Relaxed structures: Fm-3m Cu(100) on P-31m CaSb2O6(10-12)

8 cells of Cu(100) on 1 of CaSb2O6(10-12), with [011] along [1-210]; the film is strained by +4.1% and +2.8% in the plane and −5.2% along its normal. The learned potential PET-MAD placed the film on the substrate, for up to three pairs of terminations. DFT then relaxed up to 6 Å on each side of the interface, with the rest of the substrate held and the rest of the film rigid, and the same atoms of each slab alone.

The interface (Ca9Cu56O54Sb18), relaxed in r2SCAN+rVV10:
137
Lattice="5.2529 0 0 0 10.3765 0 0 0 44.8" pbc="T T F"
O 0.465 4.649 6.931
O 4.795 1.276 7.099
Sb 0.31 2.856 7.702
O 3.603 6.506 7.708
Ca 5.187 9.666 8.122
O 1.991 2.406 8.309
O 0.934 7.487 8.258
Sb 5.198 5.731 8.545
O 4.58 3.854 9.082
O 3.241 9.002 9.119
Sb 2.6 7.085 9.298
O 1.619 5.382 9.596
O 0.94 0.024 10.023
Ca 2.639 3.29 10.222
O 4.266 6.444 10.207
O 3.605 1.064 10.586
Sb 2.615 9.729 10.879
O 1.91 7.878 11.022
O 0.698 2.525 11.418
Sb 5.244 0.677 11.646
O 4.281 9.319 11.899
O 3.606 4.025 12.22
Ca 5.237 7.164 12.295
O 1.66 0.017 12.515
O 0.966 5.055 12.789
Sb 0 3.338 13.092
O 4.559 1.484 13.32
O 3.32 6.522 13.594
Sb 2.626 4.668 13.821
O 1.66 2.952 14.124
O 0.966 7.99 14.398
Ca 2.626 0.809 14.55
O 4.287 4.005 14.702
O 3.593 9.044 14.976
Sb 2.626 7.327 15.279
O 1.933 5.473 15.507
O 0.694 0.135 15.781
Sb 0 8.657 16.009
O 4.287 6.94 16.312
O 3.593 1.602 16.586
Ca 0 4.798 16.738
O 1.66 7.994 16.89
O 0.966 2.656 17.163
Sb 0 0.939 17.467
O 4.559 9.462 17.694
O 3.32 4.123 17.968
Sb 2.626 2.269 18.196
O 1.66 0.552 18.499
O 0.966 5.591 18.773
Ca 2.626 8.787 18.925
O 4.287 1.606 19.077
O 3.593 6.645 19.351
Sb 2.626 4.928 19.654
O 1.933 3.074 19.882
O 0.694 8.112 20.156
Sb 0 6.258 20.383
O 4.287 4.541 20.687
O 3.582 9.636 20.944
Ca 5.218 2.419 21.112
O 1.658 5.597 21.258
O 0.949 0.292 21.554
Sb 5.241 8.935 21.806
O 4.522 7.103 22.029
O 3.307 1.759 22.434
Sb 2.616 10.273 22.566
O 1.629 8.569 22.875
O 0.808 3.067 23.206
Ca 2.648 6.454 23.357
O 4.273 9.574 23.417
O 3.443 4.283 23.771
Sb 2.509 2.568 24.099
O 0.629 5.711 24.204
O 2.017 0.631 24.321
Sb 5.154 3.997 24.763
Ca 5.168 0.348 25.186
O 4.088 2.346 25.282
O 3.4 7.202 25.422
O 1.417 3.068 25.692
Sb 0.021 7.056 25.731
O 4.807 5.033 26.406
O 4.849 9.437 26.864
Cu 1.068 2.462 27.801
Cu 3.447 7.661 27.773
Cu 3.629 2.426 27.878
Cu 3.486 5.006 27.894
Cu 3.485 10.262 27.928
Cu 0.955 5.078 27.96
Cu 0.936 7.657 28.044
Cu 0.976 10.223 27.985
Cu 2.258 1.18 29.555
Cu 4.908 1.207 29.565
Cu 2.265 3.747 29.565
Cu 4.893 3.719 29.558
Cu 2.274 6.346 29.57
Cu 4.809 6.371 29.584
Cu 2.275 8.932 29.637
Cu 4.827 8.928 29.665
Cu 0.954 2.47 31.298
Cu 3.561 2.465 31.296
Cu 3.569 5.041 31.291
Cu 0.925 5.054 31.27
Cu 0.935 7.636 31.294
Cu 3.545 7.633 31.327
Cu 0.932 10.257 31.283
Cu 3.568 10.279 31.299
Cu 2.249 1.166 32.985
Cu 4.875 1.166 32.985
Cu 2.249 3.76 32.985
Cu 4.875 3.76 32.985
Cu 2.249 6.354 32.985
Cu 4.875 6.354 32.985
Cu 2.249 8.948 32.985
Cu 4.875 8.948 32.985
Cu 0.935 2.463 34.645
Cu 3.562 2.463 34.645
Cu 0.935 5.057 34.645
Cu 3.562 5.057 34.645
Cu 0.935 7.652 34.645
Cu 3.562 7.652 34.645
Cu 0.935 10.246 34.645
Cu 3.562 10.246 34.645
Cu 2.248 1.165 36.342
Cu 4.874 1.165 36.342
Cu 2.248 3.759 36.342
Cu 4.874 3.759 36.342
Cu 2.248 6.353 36.342
Cu 4.874 6.353 36.342
Cu 2.248 8.947 36.342
Cu 4.874 8.947 36.342
Cu 0.935 2.462 37.971
Cu 3.562 2.462 37.971
Cu 0.935 5.056 37.971
Cu 3.562 5.056 37.971
Cu 0.935 7.65 37.971
Cu 3.562 7.65 37.971
Cu 0.935 10.245 37.971
Cu 3.562 10.245 37.971

The strained slab of Fm-3m Cu(100) alone (Cu56), relaxed in r2SCAN+rVV10:
56
Lattice="5.2529 0 0 0 10.3765 0 0 0 23.04" pbc="T T F"
Cu 0.933 2.504 6.46
Cu 3.559 2.504 6.46
Cu 0.934 5.098 6.46
Cu 3.56 5.098 6.46
Cu 0.934 7.692 6.46
Cu 3.559 7.692 6.46
Cu 0.934 10.286 6.46
Cu 3.559 10.286 6.46
Cu 2.247 1.206 8.102
Cu 4.873 1.207 8.101
Cu 2.247 3.801 8.102
Cu 4.873 3.801 8.101
Cu 2.247 6.395 8.102
Cu 4.873 6.395 8.101
Cu 2.247 8.989 8.102
Cu 4.873 8.989 8.101
Cu 0.933 2.504 9.82
Cu 3.56 2.504 9.82
Cu 0.933 5.098 9.82
Cu 3.56 5.098 9.82
Cu 0.933 7.692 9.82
Cu 3.56 7.692 9.82
Cu 0.933 10.286 9.82
Cu 3.56 10.286 9.82
Cu 2.247 1.207 11.521
Cu 4.873 1.207 11.521
Cu 2.247 3.801 11.521
Cu 4.873 3.801 11.521
Cu 2.247 6.395 11.521
Cu 4.873 6.395 11.521
Cu 2.247 8.989 11.521
Cu 4.873 8.989 11.521
Cu 0.934 2.504 13.182
Cu 3.56 2.504 13.182
Cu 0.934 5.098 13.182
Cu 3.56 5.098 13.182
Cu 0.934 7.692 13.182
Cu 3.56 7.692 13.182
Cu 0.934 10.286 13.182
Cu 3.56 10.286 13.182
Cu 2.246 1.205 14.878
Cu 4.872 1.205 14.878
Cu 2.246 3.8 14.878
Cu 4.872 3.8 14.878
Cu 2.246 6.394 14.878
Cu 4.872 6.394 14.878
Cu 2.246 8.988 14.878
Cu 4.872 8.988 14.878
Cu 0.933 2.503 16.508
Cu 3.56 2.503 16.508
Cu 0.933 5.097 16.508
Cu 3.56 5.097 16.508
Cu 0.933 7.691 16.508
Cu 3.56 7.691 16.508
Cu 0.933 10.285 16.508
Cu 3.56 10.285 16.508
